Relaxed structures: Fm-3m YSe(100) on Fm-3m Au(100)

5 cells of YSe(100) on 10 of Au(100), with [031] along [01-2]; the film is strained by +1.3% and +1.3% in the plane and −0.1% along its normal. The learned potential PET-MAD placed the film on the substrate, for up to three pairs of terminations. DFT then relaxed up to 6 Å on each side of the interface, with the rest of the substrate held and the rest of the film rigid, and the same atoms of each slab alone.

The interface (60 Au, 25 Se and 25 Y atoms), relaxed in r2SCAN+rVV10:
110
Lattice="2.9074 8.722 0 -8.722 2.9074 0 0 0 38.4" pbc="T T F"
Au -1.451 1.448 6.684
Au -7.266 4.355 6.684
Au -4.358 4.355 6.684
Au -1.451 4.355 6.684
Au -7.266 7.262 6.684
Au -4.358 7.262 6.684
Au -1.451 7.262 6.684
Au 1.456 7.262 6.684
Au -4.358 10.17 6.684
Au -1.451 10.17 6.684
Au -5.814 2.9 8.721
Au -2.906 2.9 8.721
Au 0.001 2.9 8.721
Au -5.814 5.807 8.721
Au -2.906 5.807 8.721
Au 0.001 5.807 8.721
Au -5.814 8.715 8.721
Au -2.906 8.715 8.721
Au 0.001 8.715 8.721
Au -5.814 11.622 8.721
Au -4.354 1.457 10.789
Au -1.447 1.457 10.789
Au -7.262 4.364 10.789
Au -4.354 4.364 10.789
Au -1.447 4.364 10.789
Au -7.262 7.271 10.789
Au -4.354 7.271 10.789
Au -1.447 7.271 10.789
Au 1.46 7.271 10.789
Au -4.354 10.179 10.789
Au -0.009 2.931 12.848
Au -5.783 5.832 12.85
Au -5.792 2.887 12.853
Au -2.903 2.912 12.862
Au -2.889 5.824 12.87
Au 0.006 5.83 12.869
Au -5.804 8.732 12.862
Au -2.894 8.719 12.873
Au -0.001 8.724 12.873
Au 2.895 8.707 12.851
Au -7.26 4.356 14.79
Au -1.482 1.451 14.919
Au -4.306 4.369 14.932
Au 1.463 4.409 14.908
Au -4.346 10.138 14.941
Au -4.319 1.449 14.977
Au -1.48 4.38 14.966
Au 1.453 7.242 14.98
Au -4.336 7.31 14.966
Au -1.449 7.276 14.973
Au -5.853 2.946 16.946
Au 0.068 2.894 16.92
Au -5.84 5.769 16.912
Au -8.702 2.961 16.965
Au -0.099 5.74 17.134
Au -2.994 5.963 17.184
Au 0.084 8.613 17.157
Au -2.753 8.827 17.2
Au -2.86 2.915 17.259
Au -5.775 8.714 17.264
Y -1.387 7.195 19.412
Y -4.752 2.505 19.483
Y -0.905 3.122 19.518
Y -5.404 6.736 19.486
Y -6.021 10.584 19.533
Se -7.173 4.294 20.181
Se -3.155 4.905 20.249
Se 0.901 5.408 20.237
Se -3.648 8.978 20.263
Se 0.414 9.459 20.25
Se -4.851 2.54 22.927
Se -0.793 3.116 22.925
Se -5.441 6.616 22.927
Se -1.369 7.189 22.938
Se -6.018 10.674 22.923
Y -7.181 4.283 22.979
Y -3.117 4.871 23.038
Y 0.95 5.443 23.031
Y -3.687 8.937 23.048
Y 0.378 9.508 23.041
Y -4.858 2.538 25.889
Y -0.787 3.12 25.889
Se -7.184 4.283 25.889
Se -3.113 4.864 25.889
Se 0.957 5.446 25.889
Y -5.439 6.609 25.889
Y -1.369 7.19 25.889
Se -3.695 8.934 25.889
Se 0.376 9.516 25.889
Y -6.021 10.679 25.889
Se -4.857 2.535 28.678
Se -0.787 3.116 28.678
Se -5.439 6.605 28.678
Se -1.369 7.186 28.678
Se -6.02 10.675 28.678
Y -7.182 4.277 28.811
Y -3.111 4.858 28.811
Y 0.959 5.44 28.811
Y -3.693 8.928 28.811
Y 0.377 9.51 28.811
Y -4.856 2.535 31.392
Y -0.786 3.116 31.392
Y -5.438 6.605 31.392
Y -1.367 7.187 31.392
Y -6.019 10.675 31.392
Se -7.182 4.281 31.769
Se -3.111 4.862 31.769
Se 0.959 5.444 31.769
Se -3.693 8.933 31.769
Se 0.377 9.514 31.769

The strained slab of Fm-3m YSe(100) alone (25 Se and 25 Y atoms), relaxed in r2SCAN+rVV10:
50
Lattice="2.9074 8.722 0 -8.722 2.9074 0 0 0 25.6" pbc="T T F"
Se -7.176 4.279 6.827
Se -3.106 4.86 6.827
Se 0.964 5.442 6.827
Se -3.687 8.93 6.827
Se 0.383 9.512 6.827
Y -4.85 2.534 7.278
Y -0.78 3.116 7.278
Y -5.432 6.605 7.278
Y -1.361 7.186 7.278
Y -6.013 10.675 7.278
Y -7.176 4.279 9.793
Y -3.106 4.86 9.793
Y 0.965 5.441 9.793
Y -3.687 8.93 9.793
Y 0.383 9.512 9.793
Se -4.85 2.534 10.01
Se -0.78 3.116 10.01
Se -5.431 6.604 10.01
Se -1.361 7.186 10.01
Se -6.013 10.675 10.01
Y -4.85 2.537 12.804
Y -0.78 3.118 12.804
Se -7.176 4.281 12.804
Se -3.105 4.863 12.804
Se 0.965 5.444 12.804
Y -5.431 6.607 12.804
Y -1.361 7.189 12.804
Se -3.687 8.933 12.804
Se 0.383 9.514 12.804
Y -6.013 10.677 12.804
Se -4.849 2.533 15.593
Se -0.779 3.115 15.593
Se -5.431 6.603 15.593
Se -1.361 7.185 15.593
Se -6.012 10.674 15.593
Y -7.174 4.275 15.726
Y -3.104 4.857 15.726
Y 0.967 5.438 15.726
Y -3.685 8.927 15.726
Y 0.385 9.508 15.726
Y -4.848 2.533 18.307
Y -0.778 3.115 18.307
Y -5.43 6.604 18.307
Y -1.359 7.185 18.307
Y -6.011 10.674 18.307
Se -7.174 4.279 18.684
Se -3.103 4.861 18.684
Se 0.967 5.442 18.684
Se -3.685 8.931 18.684
Se 0.385 9.513 18.684
